Relaxed surfaces of BaCaSiO4 (Pnma)

Miller indices refer to the conventional cell with roughly a = 7.1 Å, b = 5.6 Å, c = 9.7 Å. A slab's termination, or an adsorbate's site, needn't be the most stable one. Unless it was free, the lattice is the bulk crystal's, which may come from another functional.

A (010) slab (8 Ba, 8 Ca, 32 O and 8 Si atoms), relaxed in r2SCAN with the first 24 atoms held:
56
Lattice="7.1803 0 0 0 9.5033 0 0 0 27.0565" pbc="T T F"
O 1.268 0.742 12.098
Ca 3.559 1.916 12.098
Ca 7.149 2.836 12.098
O 4.858 4.009 12.098
O 0.001 5.255 12.098
Si 5.592 5.484 12.098
Ba 2.451 5.574 12.098
Ba 6.041 8.681 12.098
Si 2.002 8.771 12.098
O 3.591 9 12.098
O 5.119 6.314 13.437
O 1.528 7.941 13.437
O 5.652 1.562 13.619
O 2.062 3.189 13.619
O 3.589 0.503 14.958
Si 5.179 0.732 14.958
Ba 1.139 0.822 14.958
Ba 4.729 3.929 14.958
Si 1.589 4.019 14.958
O 7.179 4.249 14.958
O 2.323 5.494 14.958
Ca 0.031 6.667 14.958
Ca 3.622 7.588 14.958
O 5.913 8.761 14.958
O 5.94 1.432 8.008
O 2.35 3.32 8.008
Ba 1.262 1.132 8.786
Ba 4.852 3.62 8.786
O 3.644 0.19 8.878
O 0.053 4.562 8.878
Si 5.222 0.534 9.133
Si 1.632 4.218 9.133
O 2.371 5.679 9.359
O 5.961 8.576 9.359
Ca 0.048 6.659 9.645
Ca 3.638 7.596 9.645
O 5.367 1.437 10.542
O 1.777 3.315 10.542
O 5.153 6.311 10.763
O 1.563 7.944 10.763
O 5.617 1.559 16.293
O 2.027 3.192 16.293
O 5.404 6.188 16.514
O 1.813 8.067 16.514
Ca 3.543 1.907 17.412
Ca 7.133 2.845 17.412
O 1.219 0.927 17.697
O 4.81 3.824 17.697
Si 5.548 5.286 17.923
Si 1.958 8.969 17.923
O 7.127 4.941 18.178
O 3.537 9.314 18.178
Ba 2.328 5.884 18.271
Ba 5.919 8.371 18.271
O 4.831 6.183 19.048
O 1.24 8.072 19.048

A (111) slab (12 Ba, 12 Ca, 48 O and 12 Si atoms), relaxed in r2SCAN with the first 30 atoms held:
84
Lattice="9.1796 0 0 3.5631 10.5036 0 0 0 27.9816" pbc="T T F"
Ba 7.126 3.776 11.947
Ba 3.563 1.94 11.987
Ca 9.068 0.64 12.181
O 6.484 1.008 12.227
O 8.682 6.119 12.528
Ba 9.934 8.68 12.687
O 6.235 7.179 12.764
O 9.043 2.837 13.193
O 2.637 6.625 13.377
Si 7.478 6.549 13.563
O 3.675 9.088 13.558
Si 6.02 1.188 13.795
Ca 6.26 9.358 13.813
O 2.311 3.694 13.859
O 1.681 1.094 13.972
O 5.445 2.717 14.01
O 4.815 0.116 14.123
Si 1.107 2.623 14.186
Ca 4.429 4.956 14.169
O 7.014 5.227 14.423
Si 3.211 7.765 14.419
O 8.052 7.689 14.604
O 7.263 0.974 14.789
O 4.455 7.135 15.218
Ba 9.935 5.634 15.294
O 11.187 8.195 15.454
O 9.822 2.802 15.754
Ca 7.238 3.171 15.801
Ba 9.18 0.034 16.034
Ba 3.563 1.871 15.995
O 10.087 2.899 8.115
Ba 10.757 5.85 8.05
O 10.365 9.886 8.415
Ba 0.419 0.022 8.455
Ca 3.088 2.55 8.627
O 2.988 7.979 8.609
O 2.977 0.432 9.046
O 3.567 4.784 8.956
Si 10.921 8.711 9.37
O 6.404 8.33 9.633
Si 9.556 3.114 9.652
O 5.023 2.851 9.939
O 9.936 7.508 9.894
Ca 6.23 0.836 9.987
O 9.111 4.662 9.954
O 8.455 1.975 10.079
Si 4.686 4.468 10.098
O 6.009 5.372 10.066
Si 6.69 9.801 10.227
Ca 7.808 6.712 10.281
O 1.723 2.923 10.582
O 11.541 9.509 10.692
Ba 4.362 7.546 11.032
O 8.123 9.948 10.982
O 5.494 10.136 11.347
O 4.023 4.669 11.611
Ca 10.797 4.894 11.87
Ca 9.072 9.42 16.112
O 6.666 9.645 16.371
O 5.195 4.178 16.635
Ba 6.327 6.768 16.949
O 2.566 4.366 17
O 8.328 4.805 17.29
O 5.403 0.888 17.4
Ca 2.882 7.602 17.701
Si 3.999 4.513 17.754
O 7.851 1.835 17.902
O 4.68 8.942 17.916
Si 6.003 9.846 17.883
O 2.103 0.96 18.042
Ca 10.076 2.975 17.995
O 10.758 9.652 18.028
O 9.933 6.806 18.088
Si 6.75 0.697 18.329
O 4.285 5.984 18.349
Si 8.948 5.603 18.612
O 4.149 3.378 18.936
O 7.122 9.531 19.026
Ca 4.038 1.261 19.355
O 7.701 6.335 19.373
Ba 6.707 3.788 19.527
O 9.504 4.428 19.566
O 6.218 0.911 19.867
Ba 9.112 8.464 19.931

A (011) slab (12 Ba, 12 Ca, 48 O and 12 Si atoms), relaxed in r2SCAN with the first 32 atoms held:
84
Lattice="7.1803 0 0 0 11.0915 0 0 0 30.026" pbc="T T F"
Ca 3.559 2.379 12.326
Ca 0.031 7.924 12.326
Ca 7.149 3.167 12.8
Ca 3.622 8.713 12.8
O 5.652 1.292 13.446
O 4.858 4.173 13.405
O 5.119 6.838 13.446
O 5.913 9.718 13.405
O 0.001 5.239 14.047
O 3.589 10.785 14.047
Si 5.592 5.436 14.166
Ba 2.451 5.513 14.212
Si 5.179 10.982 14.166
Ba 1.139 11.059 14.212
O 2.062 2.686 14.285
O 1.528 8.231 14.285
O 5.119 5.457 15.741
O 5.652 11.003 15.741
Ba 4.729 2.629 15.814
Ba 6.041 8.175 15.814
Si 1.589 2.707 15.86
Si 2.002 8.252 15.86
O 7.179 2.903 15.979
O 3.591 8.449 15.979
O 2.062 1.305 16.58
O 2.323 3.97 16.621
O 1.528 6.851 16.58
O 1.268 9.516 16.621
Ca 0.031 4.975 17.226
Ca 3.559 10.521 17.226
Ca 7.149 0.218 17.7
Ca 3.622 5.764 17.7
Ca 3.908 0.55 8.466
Ca 6.862 6.096 8.466
O 6.125 4.093 8.608
O 4.645 9.639 8.608
O 5.966 1.453 8.75
O 4.805 6.999 8.75
O 3.736 2.813 8.963
O 7.035 8.358 8.963
Ba 1.247 2.834 9.233
Ba 2.343 8.38 9.233
O 1.815 0.091 9.33
Si 5.328 2.856 9.28
O 1.775 5.637 9.33
Si 5.442 8.401 9.28
Si 2.173 0.106 10.924
O 5.587 2.932 10.913
Ba 4.551 5.52 10.876
Si 1.417 5.652 10.924
O 5.184 8.478 10.913
Ba 6.22 11.065 10.876
O 3.748 0.438 11.023
O 7.022 5.984 11.023
O 1.868 4.232 11.615
O 1.722 9.777 11.615
O 1.363 1.332 11.675
O 2.227 6.878 11.675
O 4.953 1.265 18.351
O 5.312 3.911 18.411
O 5.817 6.811 18.351
O 5.458 9.457 18.411
O 0.158 2.159 19.003
O 3.432 7.705 19.003
Si 5.763 2.491 19.102
O 1.594 5.21 19.113
Si 5.007 8.036 19.102
O 1.996 10.756 19.113
Ba 2.63 2.623 19.15
Ba 0.961 8.169 19.15
O 5.405 2.506 20.696
Si 1.852 5.287 20.746
O 5.366 8.052 20.696
Si 1.738 10.833 20.746
Ba 5.933 5.308 20.793
Ba 4.837 10.854 20.793
O 3.445 5.33 21.063
O 0.146 10.876 21.063
O 2.376 1.143 21.276
O 1.215 6.689 21.276
O 1.055 4.049 21.418
O 2.535 9.595 21.418
Ca 0.318 2.046 21.56
Ca 3.272 7.592 21.56
